Relaxed structures: Im-3m Na(100) on Fm-3m HfC(100)

5 cells of Na(100) on 8 of HfC(100), with [012] along [001]; the film is strained by −1.0% and −1.0% in the plane and +1.8% along its normal. The learned potential PET-MAD placed the film on the substrate, for up to three pairs of terminations. DFT then relaxed up to 6 Å on each side of the interface, with the rest of the substrate held and the rest of the film rigid, and the same atoms of each slab alone.

The interface (C40Hf40Na30), relaxed in r2SCAN+rVV10:
110
Lattice="6.5507 6.5507 0 -6.5507 6.5507 0 0 0 35.84" pbc="T T F"
C -1.639 4.91 7.024
C 1.636 4.91 7.024
C 4.912 4.91 7.024
C -4.915 8.185 7.024
C -1.639 8.186 7.024
C 1.636 8.185 7.024
C 4.912 8.185 7.024
C 1.636 11.461 7.024
Hf -0.001 0 7.105
Hf -3.276 3.275 7.105
Hf -0.001 3.275 7.105
Hf 3.275 3.275 7.105
Hf -3.276 6.551 7.105
Hf -0.001 6.551 7.105
Hf 3.275 6.551 7.105
Hf -0.001 9.826 7.105
C -0.002 3.273 9.309
C 3.273 3.273 9.309
C -3.277 6.549 9.309
C -0.002 6.549 9.309
C 3.273 6.548 9.309
C 6.549 6.549 9.309
C -0.002 9.824 9.309
C 3.273 9.824 9.309
Hf -1.637 1.639 9.363
Hf 1.638 1.638 9.363
Hf -4.912 4.914 9.363
Hf -1.637 4.914 9.363
Hf 1.638 4.914 9.363
Hf 4.913 4.914 9.363
Hf -1.637 8.189 9.363
Hf 1.638 8.189 9.363
Hf 0 0 11.641
C -1.638 1.638 11.641
C 1.638 1.638 11.641
Hf -3.275 3.275 11.641
Hf 0 3.275 11.641
Hf 3.275 3.275 11.641
C -4.913 4.913 11.641
C -1.638 4.913 11.641
C 1.638 4.913 11.641
C 4.913 4.913 11.641
Hf -3.275 6.551 11.641
Hf 0 6.551 11.641
Hf 3.275 6.551 11.641
C -1.638 8.188 11.641
C 1.638 8.188 11.641
Hf 0 9.826 11.641
Hf -1.638 1.637 13.925
Hf 1.636 1.639 13.922
Hf -1.637 4.912 13.923
Hf 1.638 4.914 13.925
Hf 4.913 4.914 13.925
Hf -1.636 8.189 13.922
Hf 1.638 8.188 13.925
Hf 1.637 11.463 13.923
C -3.275 3.274 13.981
C 0 3.275 13.981
C 3.275 3.276 13.979
C -3.275 6.55 13.976
C 0.001 6.551 13.98
C 3.275 6.551 13.984
C 6.55 6.55 13.98
C 0 9.826 13.981
Hf -3.274 3.275 16.169
Hf 0 3.275 16.169
Hf 3.274 3.276 16.165
Hf 6.55 6.549 16.168
Hf -3.275 6.551 16.156
Hf 0.001 6.552 16.168
Hf 3.275 6.551 16.174
Hf 0 9.826 16.169
C -1.637 1.638 16.309
C -4.911 4.914 16.294
C -1.638 4.915 16.295
C 1.637 4.912 16.306
C 4.913 4.912 16.306
C -4.912 8.186 16.289
C -1.639 8.188 16.29
C 1.638 8.189 16.309
Na -4.888 4.89 18.829
Na -1.624 4.936 18.829
Na -4.932 8.157 18.805
Na -1.65 8.209 18.808
Na 1.648 4.895 18.891
Na 4.909 4.923 18.893
Na 1.633 8.173 18.913
Na 4.903 8.195 18.914
Na 0.083 3.295 21.712
Na -0.063 9.873 21.72
Na -5.986 6.448 21.828
Na -3.374 8.918 21.846
Na -3.143 3.888 21.934
Na -0.638 6.667 21.859
Na 3.19 6.418 22.059
Na -0.839 1.213 24.611
Na 0.471 5.143 24.611
Na -3.459 6.453 24.611
Na 1.781 9.073 24.611
Na -2.149 10.383 24.611
Na 1.773 2.512 26.726
Na -2.157 3.822 26.726
Na 3.083 6.443 26.726
Na -0.847 7.753 26.726
Na 0.463 11.683 26.726
Na -0.845 1.205 28.873
Na 0.465 5.136 28.873
Na -3.465 6.446 28.873
Na 1.775 9.066 28.873
Na -2.155 10.376 28.873

The strained slab of Im-3m Na(100) alone (Na30), relaxed in r2SCAN+rVV10:
30
Lattice="6.5507 6.5507 0 -6.5507 6.5507 0 0 0 24" pbc="T T F"
Na 1.662 2.513 6.661
Na -2.258 3.819 6.664
Na 2.974 6.437 6.662
Na -0.955 7.76 6.663
Na 0.354 11.681 6.672
Na -0.976 1.2 8.869
Na 0.342 5.133 8.861
Na -3.572 6.443 8.866
Na 1.664 9.06 8.853
Na -2.276 10.371 8.873
Na 1.65 2.512 10.964
Na -2.273 3.822 10.964
Na 2.963 6.448 10.958
Na -0.956 7.757 10.966
Na 0.351 11.682 10.958
Na -0.964 1.206 13.077
Na 0.346 5.136 13.077
Na -3.585 6.446 13.077
Na 1.656 9.067 13.077
Na -2.274 10.377 13.077
Na 1.648 2.506 15.193
Na -2.283 3.816 15.193
Na 2.958 6.436 15.193
Na -0.973 7.746 15.193
Na 0.337 11.677 15.193
Na -0.971 1.199 17.339
Na 0.34 5.129 17.339
Na -3.591 6.439 17.339
Na 1.65 9.059 17.339
Na -2.281 10.37 17.339
